Relaxed structures from a DFT study of Co at the (20-21)[1-210] symmetric tilt grain boundary in hcp Ru

They can include metastable forms and reference structures, such as a clean host or a free molecule. Learned potentials proposed many of the starting structures, and made any amorphous part.

A bicrystal and its third vector (CoRu131, net moment 1.4 μB), relaxed in r2SCAN:
132
Lattice="8.1123 0 0 -4.0562 8.8405 -0.0053 0.0001 -0.0149 25.0459" pbc="T T T"
Ru 1.351 1.645 0.001
Ru 4.055 1.645 -0.001
Ru 6.759 1.645 0.001
Ru -1.353 8.219 0
Ru 1.35 8.219 0
Ru 4.055 8.219 0
Ru -1.353 4.108 1.175
Ru 1.351 4.108 1.175
Ru 4.055 4.107 1.175
Ru -2.706 6.349 1.33
Ru -0.001 6.348 1.33
Ru 2.703 6.349 1.33
Ru 1.351 -0.001 2.203
Ru 4.055 0 2.203
Ru 6.759 -0.001 2.203
Ru -0.001 2.244 2.37
Ru 2.703 2.245 2.371
Ru 5.407 2.245 2.371
Ru -0.001 4.711 3.387
Ru 2.703 4.712 3.387
Ru 5.407 4.712 3.387
Ru -1.353 6.994 3.519
Ru 1.35 6.994 3.519
Ru 4.055 6.993 3.519
Ru -0.001 0.611 4.483
Ru 2.703 0.611 4.483
Ru 5.406 0.611 4.483
Ru 1.353 2.861 4.663
Ru 4.055 2.861 4.664
Ru 6.757 2.861 4.663
Ru -1.353 5.347 5.613
Ru 1.35 5.347 5.613
Ru 4.055 5.346 5.616
Ru -2.705 7.608 5.807
Ru -0.001 7.607 5.808
Ru 2.702 7.608 5.807
Ru 1.35 1.226 6.727
Ru 4.055 1.227 6.731
Ru 6.759 1.226 6.727
Ru -0.001 3.487 6.918
Ru 2.699 3.49 6.927
Ru 5.41 3.49 6.927
Ru -2.706 5.973 7.87
Ru -0.002 5.972 7.87
Ru 2.703 5.973 7.87
Ru -1.354 8.222 8.056
Ru 1.351 8.222 8.056
Ru 4.055 8.219 8.051
Ru -0.002 1.844 9.008
Ru 2.702 1.845 9.02
Ru 5.407 1.845 9.021
Ru -1.346 4.125 9.146
Ru 1.343 4.125 9.146
Ru 4.055 4.123 9.154
Ru -1.345 6.588 10.169
Ru 1.342 6.588 10.17
Ru 4.055 6.595 10.159
Ru 1.35 -0.003 10.33
Ru 4.054 -0.007 10.333
Ru 6.759 -0.003 10.33
Ru 1.33 2.496 11.212
Ru 4.054 2.481 11.203
Ru 6.778 2.496 11.212
Co -0.002 4.721 11.283
Ru 2.689 4.724 11.348
Ru 5.42 4.724 11.348
Ru -0.002 0.598 12.525
Ru 2.698 0.607 12.522
Ru 5.41 0.607 12.522
Ru -2.707 7.177 12.519
Ru -0.002 7.152 12.5
Ru 2.703 7.177 12.519
Ru -0.001 4.683 13.608
Ru 2.717 4.699 13.69
Ru 5.393 4.698 13.69
Ru 1.352 2.459 13.853
Ru 4.055 2.46 13.856
Ru 6.758 2.459 13.853
Ru -2.701 8.801 14.721
Ru -0.001 8.804 14.714
Ru 2.699 8.801 14.721
Ru -1.345 6.552 14.866
Ru 1.342 6.552 14.866
Ru 4.055 6.558 14.889
Ru -1.349 4.1 15.882
Ru 1.346 4.1 15.882
Ru 4.055 4.096 15.907
Ru -0.001 1.815 16.034
Ru 2.703 1.817 16.038
Ru 5.406 1.817 16.038
Ru -1.353 8.195 16.989
Ru 1.35 8.195 16.989
Ru 4.055 8.194 16.995
Ru -2.702 5.946 17.172
Ru -0.001 5.944 17.17
Ru 2.7 5.946 17.172
Ru -0.001 3.459 18.123
Ru 2.7 3.46 18.124
Ru 5.41 3.46 18.124
Ru 1.351 1.198 18.319
Ru 4.055 1.197 18.319
Ru 6.759 1.198 18.319
Ru -2.704 7.58 19.239
Ru -0.001 7.58 19.239
Ru 2.702 7.58 19.239
Ru -1.353 5.32 19.431
Ru 1.35 5.32 19.432
Ru 4.055 5.32 19.43
Ru 1.35 2.833 20.382
Ru 4.055 2.833 20.381
Ru 6.76 2.833 20.382
Ru -0.001 0.582 20.565
Ru 2.703 0.583 20.565
Ru 5.407 0.583 20.565
Ru -1.353 6.965 21.526
Ru 1.35 6.965 21.526
Ru 4.055 6.965 21.525
Ru -0.001 4.684 21.659
Ru 2.703 4.684 21.658
Ru 5.407 4.684 21.658
Ru -0.001 2.217 22.677
Ru 2.703 2.218 22.676
Ru 5.407 2.218 22.676
Ru -2.705 8.812 22.837
Ru -0.001 8.813 22.837
Ru 2.703 8.812 22.837
Ru -2.705 6.32 23.715
Ru -0.001 6.32 23.715
Ru 2.703 6.32 23.715
Ru -1.353 4.081 23.872
Ru 1.351 4.081 23.872
Ru 4.055 4.081 23.871
